Relaxed structures: Pmn21 Te2SO7(010) on Fm-3m NaF(100)

1 cell of Te2SO7(010) on 4 of NaF(100), with [001] along [001]; the film is strained by +3.0% and −1.1% in the plane and −1.5% along its normal. The learned potential PET-MAD placed the film on the substrate, for up to three pairs of terminations. DFT then relaxed up to 6 Å on each side of the interface, with the rest of the substrate held and the rest of the film rigid, and the same atoms of each slab alone.

The interface (32 F, 32 Na, 42 O, 6 S and 12 Te atoms), relaxed in r2SCAN+rVV10:
124
Lattice="3.2144 3.2144 0 -6.4288 6.4288 0 0 0 56" pbc="T T F"
F -3.212 3.213 7.457
F 0.002 3.213 7.457
Na -1.607 4.819 7.493
Na 1.608 4.819 7.493
F -6.427 6.427 7.457
F -3.212 6.427 7.457
Na -4.821 8.033 7.493
Na -1.607 8.033 7.493
F -1.6 1.611 9.773
Na -3.209 3.217 9.767
Na 0.006 3.217 9.767
F -4.814 4.825 9.773
F -1.6 4.825 9.773
Na -6.423 6.432 9.767
Na -3.209 6.432 9.767
F -4.814 8.04 9.773
F 0 0 12.061
Na -1.607 1.607 12.061
Na 1.607 1.607 12.061
F -3.214 3.214 12.061
F 0 3.214 12.061
Na -4.822 4.822 12.061
Na -1.607 4.822 12.061
F -3.214 6.429 12.061
Na 0 0 14.334
F -1.607 1.607 14.334
F 1.607 1.607 14.334
Na -3.214 3.214 14.334
Na 0 3.214 14.334
F -4.822 4.822 14.334
F -1.607 4.822 14.334
Na -3.214 6.429 14.334
F 0 0 16.607
Na -1.607 1.607 16.607
Na 1.607 1.607 16.607
F -3.214 3.214 16.607
F 0 3.214 16.607
Na -4.822 4.822 16.607
Na -1.607 4.822 16.607
F -3.214 6.429 16.607
Na -0.003 3.21 18.898
F -1.61 4.818 18.898
F 1.604 4.817 18.896
Na -3.217 6.425 18.9
Na -0.003 6.426 18.901
F -4.824 8.032 18.898
F -1.609 8.032 18.9
Na -3.216 9.639 18.901
Na 1.6 1.602 21.194
F -0.008 3.204 21.183
Na -1.61 4.811 21.195
Na 1.599 4.811 21.188
F -3.219 6.421 21.185
F -0.009 6.425 21.19
Na -1.612 8.029 21.201
F -3.215 9.632 21.19
Na -0.013 3.196 23.482
Na 3.196 3.214 23.475
F -1.63 4.825 23.489
F 1.587 4.798 23.457
Na -3.222 6.418 23.45
Na 0.003 6.407 23.475
F -4.813 8.009 23.485
F -1.615 8.024 23.529
O -0.2 2.968 25.824
S -0.698 2.47 27.052
O -0.456 0.994 27.22
O -2.176 2.71 27.216
O -0.042 3.131 28.247
Te 2.307 3.024 29.02
Te -0.153 5.474 29.004
O -2.687 3.954 29.577
O -5.649 6.928 29.593
O 1.41 4.588 29.714
O 2.189 2.322 30.916
O -0.856 5.357 30.901
O -3.435 6.167 30.872
Te -2.494 4.582 31.479
Te -5.011 7.112 31.498
O -0.443 2.73 32.401
O -1.618 7.965 32.609
O -2.129 5.746 33.398
O -3.845 7.491 33.397
S -2.388 7.204 33.6
S -0.786 2.389 33.777
O -0.529 0.933 33.987
O -2.244 2.672 33.979
O -0.01 3.146 34.768
O -2.055 7.558 34.972
Te 2.328 2.965 35.898
Te -0.191 5.516 35.863
O -2.657 3.969 36.417
O 1.351 4.542 36.487
O -5.701 7.015 36.454
O -3.477 6.148 37.721
O 2.165 2.35 37.79
O -0.88 5.412 37.755
Te -2.494 4.576 38.313
Te -5.019 7.119 38.347
O -0.456 2.75 39.236
O -1.618 7.965 39.438
O -2.129 5.746 40.228
O -3.845 7.491 40.227
S -2.388 7.204 40.43
S -0.786 2.389 40.607
O -0.529 0.933 40.816
O -2.244 2.672 40.809
O -0.01 3.146 41.598
O -2.055 7.558 41.802
Te 2.342 2.981 42.737
Te -0.187 5.52 42.716
O -2.626 3.945 43.298
O 1.398 4.574 43.342
O -5.662 6.974 43.311
O -3.413 6.194 44.526
O -0.822 5.338 44.637
O 2.157 2.353 44.651
Te -2.503 4.629 45.221
Te -4.975 7.093 45.236
O -1.625 7.981 46.115
O -2.074 5.797 47.009
O -3.805 7.517 47.016
S -2.329 7.269 47.238
O -1.924 7.675 48.532

The strained slab of Pmn21 Te2SO7(010) alone (42 O, 6 S and 12 Te atoms), relaxed in r2SCAN+rVV10:
60
Lattice="3.2144 3.2144 0 -6.4288 6.4288 0 0 0 36" pbc="T T F"
O -0.312 2.848 6.599
S -0.731 2.431 7.885
O -0.483 0.959 8.113
O -2.205 2.677 8.107
O -0.027 3.141 9.02
Te 2.303 3.009 9.9
Te -0.161 5.465 9.884
O -2.676 3.935 10.462
O -5.664 6.932 10.479
O 1.385 4.557 10.599
O 2.189 2.309 11.807
O -0.864 5.354 11.792
O -3.448 6.149 11.757
Te -2.497 4.572 12.368
Te -5.017 7.105 12.388
O -0.455 2.716 13.296
O -1.63 7.949 13.504
O -2.141 5.731 14.293
O -3.857 7.475 14.293
S -2.4 7.188 14.495
S -0.798 2.373 14.672
O -0.541 0.918 14.882
O -2.256 2.656 14.874
O -0.022 3.131 15.663
O -2.067 7.543 15.868
Te 2.316 2.949 16.793
Te -0.203 5.501 16.758
O -2.669 3.953 17.312
O -5.713 6.999 17.349
O 1.339 4.526 17.382
O -0.892 5.396 18.65
O -3.489 6.132 18.616
O 2.153 2.335 18.686
Te -2.506 4.561 19.208
Te -5.031 7.103 19.242
O -0.468 2.735 20.132
O -1.63 7.949 20.334
O -2.141 5.731 21.123
O -3.857 7.475 21.123
S -2.4 7.188 21.325
S -0.798 2.373 21.502
O -0.541 0.918 21.712
O -2.256 2.656 21.704
O -0.022 3.131 22.493
O -2.067 7.543 22.697
Te 2.33 2.966 23.632
Te -0.199 5.504 23.611
O -2.638 3.929 24.194
O 1.386 4.559 24.237
O -5.674 6.958 24.207
O -3.425 6.178 25.421
O 2.145 2.338 25.547
O -0.834 5.322 25.532
Te -2.515 4.614 26.117
Te -4.987 7.078 26.132
O -1.637 7.965 27.011
O -2.086 5.781 27.904
O -3.817 7.501 27.911
S -2.341 7.253 28.133
O -1.936 7.66 29.427
